Relaxed crystal structures

MgTiAs2O8 (Cmm2), relaxed in r2SCAN:
{"group": "Cmm2", "cell": {"a": 6.364, "b": 6.177, "c": 5.91}, "sites": [["Mg", "2a", 0, 0, 0], ["As", "2a", 0, 0, 0.5038], ["Ti", "2b", 0, 0.5, 0.2305], ["As", "2b", 0, 0.5, 0.739], ["O", "4d", 0.3166, 0, 0.9743], ["O", "4d", 0.3009, 0, 0.5069], ["O", "4e", 0, 0.1935, 0.2774], ["O", "4e", 0, 0.2002, 0.731]]}

MgTiSb2O8 (Cmm2), relaxed in r2SCAN:
{"group": "Cmm2", "cell": {"a": 6.632, "b": 6.473, "c": 6.187}, "sites": [["Mg", "2a", 0, 0, 0], ["Sb", "2a", 0, 0, 0.4917], ["Ti", "2b", 0, 0.5, 0.2225], ["Sb", "2b", 0, 0.5, 0.7419], ["O", "4d", 0.3121, 0, 0.9921], ["O", "4d", 0.3042, 0, 0.4955], ["O", "4e", 0, 0.2029, 0.2585], ["O", "4e", 0, 0.1964, 0.7375]]}

MgTiSb2O8 (Immm), relaxed in r2SCAN:
{"group": "Immm", "cell": {"a": 6.703, "b": 6.479, "c": 6.13}, "sites": [["Mg", "2a", 0, 0, 0], ["Ti", "2c", 0.5, 0.5, 0], ["Sb", "4j", 0.5, 0, 0.244], ["O", "4e", 0.3051, 0, 0], ["O", "4f", 0.191, 0.5, 0], ["O", "8l", 0, 0.1973, 0.2645]]}

MgTi(PO4)2 (C2/m), relaxed in r2SCAN:
{"group": "C2/m", "cell": {"a": 7.871, "b": 5.23, "c": 6.411, "beta": 91.67}, "sites": [["Mg", "2a", 0, 0, 0], ["Ti", "2c", 0, 0, 0.5], ["P", "4i", 0.3481, 0, 0.2551], ["O", "4i", 0.2477, 0, 0.0549], ["O", "4i", 0.2343, 0, 0.4467], ["O", "8j", 0.4645, 0.2423, 0.2725]]}

MgHfSb2O8 (Immm), relaxed in r2SCAN:
{"group": "Immm", "cell": {"a": 6.831, "b": 6.578, "c": 6.232}, "sites": [["Mg", "2a", 0, 0, 0], ["Hf", "2c", 0.5, 0.5, 0], ["Sb", "4j", 0.5, 0, 0.2453], ["O", "4e", 0.3096, 0, 0], ["O", "4f", 0.1878, 0.5, 0], ["O", "8l", 0, 0.2041, 0.2513]]}

MgZrSb2O8 (Immm), relaxed in r2SCAN:
{"group": "Immm", "cell": {"a": 6.87, "b": 6.598, "c": 6.234}, "sites": [["Mg", "2a", 0, 0, 0], ["Zr", "2c", 0.5, 0.5, 0], ["Sb", "4j", 0.5, 0, 0.2456], ["O", "4e", 0.3104, 0, 0], ["O", "4f", 0.1866, 0.5, 0], ["O", "8l", 0, 0.2048, 0.2501]]}

MgTiSb2O8 (Cmmm), relaxed in r2SCAN:
{"group": "Cmmm", "cell": {"a": 6.703, "b": 6.472, "c": 6.137}, "sites": [["Mg", "2a", 0, 0, 0], ["Ti", "2d", 0, 0, 0.5], ["Sb", "4l", 0, 0.5, 0.2485], ["O", "4g", 0.309, 0, 0], ["O", "4h", 0.3046, 0, 0.5], ["O", "8n", 0, 0.1979, 0.2649]]}

MgHfSb2O8 (Cmmm), relaxed in r2SCAN:
{"group": "Cmmm", "cell": {"a": 6.83, "b": 6.582, "c": 6.239}, "sites": [["Mg", "2a", 0, 0, 0], ["Hf", "2d", 0, 0, 0.5], ["Sb", "4l", 0, 0.5, 0.2437], ["O", "4g", 0.3097, 0, 0], ["O", "4h", 0.3119, 0, 0.5], ["O", "8n", 0, 0.2045, 0.2533]]}
